Relaxed surfaces of MgHfO3 (R-3)

Miller indices refer to the conventional cell with roughly a = 5.4 Å, c = 14.1 Å. A slab's termination, or an adsorbate's site, needn't be the most stable one. Unless it was free, the lattice is the bulk crystal's, which may come from another functional.

A (11-20) slab with H added as an adsorbate (HHf6Mg6O18, net moment 1 μB), relaxed in r2SCAN with the first 9 atoms held:
31
Lattice="5.6149 0 0 0.6067 7.6993 0 0 0 23.9701" pbc="T T F"
O 3.266 5.803 6.978
O 1.553 0.8 7.263
O 4.611 2.674 7.486
Mg 3.51 0.869 7.817
Hf 4.508 4.735 7.889
Mg 1.717 6.578 7.934
O 0.968 4.491 8.06
Hf 0.928 2.42 8.174
O 5.238 6.909 8.602
O 2.707 2.011 9.311
O 3.912 4.624 9.805
O 5.742 1.902 9.926
O 2.477 6.937 9.925
Hf 4.575 6.548 10.52
Mg 4.135 2.727 10.731
Hf 1.716 1.048 10.832
Mg 2.121 5.012 10.915
O 3.718 0.647 11.493
O 5.956 5.552 11.573
O 2.341 3.095 11.673
O 3.369 5.831 12.225
O 1.033 0.799 12.741
O 5.262 3.008 12.886
Mg 4.706 1.066 13.318
Hf 4.936 5.073 13.335
Hf 1.719 2.779 13.503
Mg 3.094 7.378 13.601
O 5.006 6.881 14.07
O 2.963 1.521 14.269
O 0.936 4.382 14.632
H 1.502 4.909 15.203
